Relaxed surfaces of Rb2NaFeF6 (Fm-3m)

Miller indices refer to the conventional cell with roughly a = 8.5 Å. A slab's termination, or an adsorbate's site, needn't be the most stable one. Unless it was free, the lattice is the bulk crystal's, which may come from another functional.

A (310) slab (48 F, 8 Fe, 8 Na and 16 Rb atoms), relaxed in r2SCAN+U:
80
Lattice="8.4441 0 0 0 13.3512 0 0 0 26.4774" pbc="T T F"
F 0 2.26 7.975
F 4.222 8.91 8.15
F 1.924 3.986 8.587
F 6.52 3.986 8.587
Na 4.222 4.272 8.608
Rb 2.281 10.803 8.711
Rb 6.163 10.803 8.711
Fe 0 3.941 8.76
F 0 5.799 9.133
F 4.222 12.744 9.11
F 4.222 6.251 9.372
F 0 12.546 9.358
Rb 2.109 1.24 9.823
Rb 6.335 1.24 9.823
F 2.257 8.143 9.946
Fe 4.222 8.094 9.87
F 6.187 8.143 9.946
Na 0 7.9 9.967
F 0 3.378 10.55
F 0 10.133 10.528
F 4.222 3.24 10.614
F 4.222 9.923 10.628
Rb 2.139 5.413 11.229
Rb 6.305 5.413 11.229
Fe 0 11.976 11.209
F 1.945 11.996 11.24
F 6.499 11.996 11.24
Na 4.222 12.07 11.258
F 0 0.485 11.8
F 4.222 7.463 11.756
F 4.222 0.84 11.946
F 0 7.23 12.102
F 2.279 2.685 12.511
Fe 4.222 2.692 12.505
F 6.165 2.685 12.511
Na 0 2.633 12.628
Rb 2.126 9.341 12.59
Rb 6.318 9.341 12.59
F 0 11.336 13.04
F 4.222 4.546 13.084
F 0 4.801 13.392
F 4.222 11.361 13.436
Rb 2.096 0.005 13.887
Rb 6.348 0.005 13.887
Na 4.222 6.713 13.85
Fe 0 6.654 13.973
F 1.943 6.662 13.967
F 6.501 6.662 13.967
F 4.222 2.117 14.376
F 0 8.506 14.533
F 0 1.884 14.722
F 4.222 8.861 14.678
Rb 2.083 3.933 15.249
Rb 6.361 3.933 15.249
Na 0 10.627 15.219
F 2.277 10.702 15.236
F 6.167 10.702 15.236
Fe 4.222 10.722 15.268
F 0 12.775 15.848
F 4.222 5.965 15.927
F 0 6.105 15.864
F 4.222 12.565 15.948
F 1.965 1.203 16.531
F 6.479 1.203 16.531
Na 4.222 1.446 16.511
Fe 0 1.252 16.607
Rb 2.113 8.107 16.655
Rb 6.331 8.107 16.655
F 0 3.095 17.106
F 4.222 10.152 17.119
F 4.222 3.547 17.346
F 0 9.953 17.366
Fe 4.222 5.406 17.718
Rb 1.941 11.894 17.765
Rb 6.503 11.894 17.765
Na 0 5.073 17.872
F 2.298 5.361 17.893
F 6.146 5.361 17.893
F 0 0.435 18.327
F 4.222 7.09 18.498

A (311) slab (60 F, 10 Fe, 10 Na and 20 Rb atoms), relaxed in r2SCAN+U:
100
Lattice="10.3418 0 0 -3.4473 11.4333 0 0 0 29.8041" pbc="T T F"
F 1.082 2.05 8.07
F 0.328 4.604 8.065
Fe 1.758 3.641 8.771
F 3.406 2.728 9.141
Rb 8.785 2.673 9.12
F 2.62 5.317 9.168
Rb 7.096 8.359 9.337
F 5.989 11.083 9.332
F 7.792 5.54 9.401
Na 5.199 1.743 9.901
Na 3.573 7.134 9.914
F -0.797 9.138 10.329
Rb 1.647 0.411 10.387
F 6.939 0.44 10.393
Rb -0.046 6.314 10.406
F 4.296 9.172 10.441
F 0.998 3.402 10.482
F 6.234 3.511 10.523
F 5.392 6.228 10.572
Fe 5.08 10.89 10.986
Fe 6.966 5.214 11.087
F 9.338 1.145 11.609
F 8.561 4.262 11.694
Rb 1.638 9.85 11.726
F 6.666 9.929 11.678
F 4.202 1.235 11.809
Rb 3.528 4.182 11.765
F 7.732 6.888 11.756
F 2.47 7.012 11.827
Na -1.71 8.858 12.348
Na -0.011 3.097 12.422
F 4.282 10.676 12.77
F 6.145 4.936 12.86
F 1.852 1.996 13.038
Rb 6.923 2.078 12.995
Rb 5.188 7.81 13.014
F 0.948 5.07 13.054
F 0.132 7.71 13.071
F -0.824 10.803 13.06
Fe 3.436 1.043 13.609
Fe 1.721 6.748 13.628
F 5.028 0.084 14.176
F 4.258 2.719 14.175
F 3.336 5.805 14.191
F 2.521 8.429 14.193
Rb 6.857 11.419 14.222
Rb -1.713 5.721 14.266
F 9.401 2.806 14.427
F 7.666 8.573 14.411
Na 5.195 4.677 14.921
Na 3.424 10.394 14.883
F 2.664 0.831 15.378
F 0.952 6.498 15.393
Rb -0.01 9.35 15.538
F 7.807 0.919 15.629
F 7.038 3.555 15.628
Rb 1.761 3.653 15.583
F 6.097 6.642 15.611
F 5.283 9.266 15.613
Fe 8.63 2.595 16.196
Fe 6.898 8.323 16.176
F -0.899 4.267 16.745
F -1.855 7.361 16.733
F -2.672 10.001 16.75
F -0.129 1.641 16.766
Rb 5.143 1.56 16.809
Rb 3.43 7.261 16.79
F 2.473 10.135 16.945
F 4.336 4.395 17.034
Na 1.735 0.541 17.383
Na -0.014 6.214 17.457
F 7.863 2.402 17.995
F 6.148 8.059 17.977
F 0.886 8.183 18.048
Rb 5.09 10.889 18.04
F 1.953 5.142 18.126
Rb 6.981 5.222 18.078
F 0.057 10.809 18.11
F 2.728 2.493 18.195
Fe 1.653 9.858 18.718
Fe 3.539 4.182 18.818
F 3.226 8.843 19.232
F 5.83 0.128 19.28
F 0.725 0.237 19.322
Rb 0.077 3.227 19.418
F 5.127 3.198 19.411
F 4.322 5.899 19.363
Rb -1.678 8.758 19.398
F -0.927 5.934 19.474
Na 6.867 1.895 19.903
Na 5.045 7.937 19.89
F 0.827 9.531 20.404
F 2.629 3.988 20.472
Rb 1.523 6.712 20.467
F 6 9.754 20.636
F 8.659 0.908 20.664
Rb 3.281 0.964 20.685
Fe 6.86 11.43 21.033
F 0.64 1.589 21.735
F -2.051 10.468 21.739

A (110) slab (24 F, 4 Fe, 4 Na and 8 Rb atoms), relaxed in r2SCAN+U:
40
Lattice="5.9709 0 0 0 8.4441 0 0 0 27.6101" pbc="T T F"
F 1.551 0 8.103
F 4.42 0 8.103
Fe 2.985 0 9.302
Rb 0 1.903 9.341
Rb 0 6.541 9.341
F 2.985 2 9.396
F 2.985 6.444 9.396
Na 2.985 4.222 9.475
F 1.63 0 10.785
F 4.341 0 10.785
F 1.331 4.222 10.844
F 4.64 4.222 10.844
Rb 2.985 2.065 12.315
F 0 2.278 12.288
Fe 0 4.222 12.267
F 0 6.166 12.288
Rb 2.985 6.379 12.315
Na 0 0 12.358
F 1.392 4.222 13.62
F 4.579 4.222 13.62
F 1.593 0 13.99
F 4.377 0 13.99
Fe 2.985 0 15.343
F 2.985 1.944 15.322
Rb 0 2.157 15.295
Na 2.985 4.222 15.253
Rb 0 6.287 15.295
F 2.985 6.5 15.322
F 1.654 0 16.766
F 4.317 0 16.766
F 1.356 4.222 16.826
F 4.615 4.222 16.826
Na 0 0 18.135
F 0 2.222 18.214
F 0 6.222 18.214
Rb 2.985 2.318 18.269
Fe 0 4.222 18.308
Rb 2.985 6.126 18.269
F 1.435 4.222 19.508
F 4.536 4.222 19.508

A (111) slab (36 F, 6 Fe, 6 Na and 12 Rb atoms), relaxed in r2SCAN+U:
60
Lattice="5.9709 0 0 0 10.3418 0 0 0 30.5256" pbc="T T F"
Na 2.985 1.733 8.217
F 1.366 0.828 9.169
F 4.605 0.828 9.169
Rb 2.985 8.435 9.248
F 2.985 3.549 9.259
F 1.608 5.931 9.344
F 4.363 5.931 9.344
F 0 8.776 9.262
Rb 0 3.626 9.353
Fe 0 0.001 10.309
Fe 2.985 5.165 10.401
F 0 1.611 11.438
F 1.62 4.327 11.545
F 4.351 4.327 11.545
Rb 0 6.917 11.516
F 1.397 9.591 11.46
F 4.574 9.591 11.46
F 2.985 6.747 11.561
Rb 2.985 1.716 11.678
Na 2.985 8.631 12.823
Na 0 3.435 12.858
Rb 2.985 5.172 14.039
Rb 0 10.341 14.022
F 2.985 0.128 14.149
F 0 5.311 14.13
F 1.375 7.71 14.123
F 4.596 7.71 14.123
F 1.606 2.5 14.157
F 4.365 2.5 14.157
Fe 0 6.907 15.235
Fe 2.985 1.711 15.291
F 1.611 0.909 16.403
F 4.36 0.909 16.403
F 2.985 3.307 16.396
F 1.379 6.119 16.369
F 4.592 6.119 16.369
F 0 8.491 16.377
Rb 0 3.446 16.487
Rb 2.985 8.619 16.504
Na 2.985 5.184 17.668
Na 0 10.329 17.703
Rb 0 6.902 18.848
Rb 2.985 1.701 19.01
F 0 1.871 18.965
F 1.365 4.291 18.981
F 4.606 4.291 18.981
F 2.985 7.007 19.088
F 1.589 9.369 19.067
F 4.382 9.369 19.067
Fe 0 3.454 20.125
Fe 2.985 8.617 20.217
F 1.378 2.687 21.183
F 4.593 2.687 21.183
Rb 2.985 4.992 21.173
Rb 0 0.183 21.278
F 0 5.069 21.267
F 2.985 10.184 21.265
F 1.62 7.79 21.358
F 4.351 7.79 21.358
Na 0 6.886 22.309

A (210) slab (36 F, 6 Fe, 6 Na and 12 Rb atoms), relaxed in r2SCAN+U with the first 29 atoms held:
60
Lattice="8.4441 0 0 4.222 9.4408 0 0 0 27.9532" pbc="T T F"
F 2.275 3.776 11.58
Fe 4.222 3.776 11.58
F 6.169 3.776 11.58
Na 8.444 3.776 11.58
F 8.444 8.423 11.726
Rb 2.111 0.944 12.524
Rb 6.333 0.944 12.524
F 4.222 5.518 12.451
F 8.444 5.811 12.597
F 4.222 2.905 13.321
Na 4.222 7.553 13.468
F 6.497 7.553 13.468
Fe 8.444 7.553 13.468
F 10.391 7.553 13.468
F 8.444 2.759 13.614
F 8.444 9.294 14.339
Rb 2.111 4.72 14.412
Rb 6.333 4.72 14.412
F 8.444 0.146 14.485
F 8.444 6.682 15.21
F 1.947 1.888 15.356
Na 4.222 1.888 15.356
F 6.497 1.888 15.356
Fe 8.444 1.888 15.356
F 4.222 6.535 15.503
F 8.444 3.63 16.227
Rb 6.333 8.497 16.3
Rb 10.555 8.497 16.3
F 4.222 3.923 16.373
F 8.444 1.11 8.076
Rb 1.917 2.944 8.91
Rb 6.527 2.944 8.91
F 4.222 7.721 8.904
Fe 8.444 0.006 9.634
F 8.444 4.789 9.569
F 2.003 0.06 9.694
F 6.441 0.06 9.694
Na 4.222 0.046 9.844
F 4.222 4.578 9.823
F 8.444 1.732 10.649
Rb 6.272 6.571 10.57
Rb 10.616 6.571 10.57
F 4.222 2.045 10.658
F 4.222 8.6 11.431
F 8.444 1.088 17.163
F 6.197 5.618 17.191
F 10.691 5.618 17.191
Na 8.444 5.795 17.213
F 4.222 0.921 17.31
Fe 4.222 5.682 17.281
F 4.222 7.452 17.986
Rb 2.261 2.909 18.192
Rb 6.183 2.909 18.192
F 8.444 7.744 18.37
F 4.222 4.727 18.908
Fe 4.222 0.079 19.002
F 2.291 0.06 19.106
F 6.154 0.06 19.106
Na 4.222 9.257 19.057
F 4.222 1.616 20.025

A (100) slab (24 F, 4 Fe, 4 Na and 8 Rb atoms), relaxed in r2SCAN+U with the first 20 atoms held:
40
Lattice="5.9709 0 0 0 5.9709 0 0 0 30.8409" pbc="T T F"
F 0 0 12.172
Rb 2.985 0 12.336
Rb 0 2.985 12.336
F 2.985 2.985 12.5
Na 0 0 14.447
F 1.609 1.609 14.447
F 4.362 1.609 14.447
Fe 2.985 2.985 14.447
F 1.609 4.362 14.447
F 4.362 4.362 14.447
F 2.985 2.985 16.394
Rb 2.985 0 16.558
Rb 0 2.985 16.558
F 0 0 16.722
Fe 0 0 18.669
F 1.377 1.377 18.669
F 4.594 1.377 18.669
Na 2.985 2.985 18.669
F 1.377 4.594 18.669
F 4.594 4.594 18.669
F 2.985 2.985 7.94
Rb 2.985 0 8.191
Rb 0 2.985 8.191
F 0 0 8.275
Fe 0 0 10.225
F 1.375 1.375 10.225
F 4.596 1.375 10.225
Na 2.985 2.985 10.16
F 1.375 4.596 10.225
F 4.596 4.596 10.225
F 0 0 20.631
Rb 2.985 0 20.823
Rb 0 2.985 20.823
F 2.985 2.985 20.855
Fe 2.985 2.985 22.742
F 1.647 1.647 22.907
F 4.324 1.647 22.907
F 1.647 4.324 22.907
F 4.324 4.324 22.907
Na 0 0 22.969

A (100) slab (24 F, 4 Fe, 4 Na and 8 Rb atoms), relaxed in r2SCAN+U:
40
Lattice="5.9709 0 0 0 5.9709 0 0 0 32.7881" pbc="T T F"
F 0 0 8.071
Rb 2.985 0 8.14
Fe 0 0 9.974
F 1.428 1.354 10.026
F 4.543 1.354 10.026
F 1.428 4.617 10.026
F 4.543 4.617 10.026
Na 2.985 2.985 10.198
F 0 0 11.944
Rb 0 2.985 12.096
Rb 2.985 0 12.194
F 2.985 2.985 12.363
Na 0 0 14.249
F 1.608 1.609 14.288
F 4.362 1.609 14.288
Fe 2.985 2.985 14.308
F 1.608 4.362 14.288
F 4.362 4.362 14.288
F 2.985 2.985 16.248
Rb 2.985 0 16.402
Rb 0 2.985 16.387
F 0 0 16.54
Fe 0 0 18.48
F 1.377 1.376 18.5
F 4.594 1.376 18.5
Na 2.985 2.985 18.539
F 1.377 4.594 18.5
F 4.594 4.594 18.5
F 0 0 20.425
Rb 0 2.985 20.594
Rb 2.985 0 20.692
F 2.985 2.985 20.844
Na 0 0 22.59
F 1.557 1.632 22.762
F 4.413 1.632 22.762
Fe 2.985 2.985 22.814
F 1.557 4.339 22.762
F 4.413 4.339 22.762
Rb 0 2.985 24.648
F 2.985 2.985 24.717
